AgCdGaTe3 (Cc)

AgCdGaTe3 was modelled from AgCdGaTe3 (Cm; itself a constructed crystal) by rearranging the Ag and Cd atoms into a pattern of space group Cc.

The geometry is from HSE06 (VASP, 450 eV cutoff) under symmetry constraints. Values from r2SCAN (VASP) and the machine-learned potential PET-OMAD-S+D3(BJ) follow a separate relaxation.

Computing times, on virtual CPUs of a shared Intel Xeon server
Method | k-points | One run
HSE06 (VASP) | 2×2×2 | 6.1 min on 8 CPUs
r2SCAN (VASP) | 4×4×4 | 3.4 min on 4 CPUs
mTASK (VASP) | 4×4×4 | 6.9 min on 2 CPUs
PBEsol0 (VASP) | 2×2×2 | 2.7 min on 12 CPUs
PET-OMAD-S+D3(BJ) | n/a | under 1 s on 1 CPU
One run is the wall time to compute the 12-atom cell from scratch, at fixed geometry with those k-points, plus any analysis of its bands, orbitals and charges, which differs between methods. Semilocal runs correct the energies, forces and stresses of HSE06 (VASP) for a coarse k-mesh, and a single run's time leaves them out.

Spin-orbit coupling is left out of the properties listed below, though the crystal holds Te. The HSE06 k-mesh is coarse, which can put its gap about 0.05 eV off.

{"space_group": "Cc (No. 9)", "abc_angstrom": [7.861, 13.467, 7.861], "angles": [90, 110.93, 90], "sites": [["Ga", "4a", 0.0765, 0.2493, 0.0124], ["Ag", "4a", 0.0796, 0.0871, 0.5037], ["Cd", "4a", 0.0943, 0.5863, 0.0034], ["Te", "4a", 0.4476, 0.2506, 0.1414], ["Te", "4a", 0.4604, 0.0886, 0.6186], ["Te", "4a", 0.4738, 0.5882, 0.1274]]}

Band gap (eV): HSE06 gives 0.83, r2SCAN gives 0.38
Formation energy (eV/atom): HSE06 gives −0.444, r2SCAN gives −0.395, PET-OMAD-S+D3(BJ) gives −0.155
Volume per atom (Å³): HSE06 gives 32.38, r2SCAN gives 32.23, PET-OMAD-S+D3(BJ) gives 30.26
Bulk modulus (GPa): PET-OMAD-S+D3(BJ) gives 50

In HSE06 the valence edge is mainly Te p. The hybrid PBEsol0 in the program VASP disagrees on the band gap, giving 1.39 eV. Local-orbital PBEsol in the program GPAW disagrees on the band gap, giving 0.00 eV.

At 0 K, PET-OMAD-S+D3(BJ) finds no imaginary vibration at the zone centre.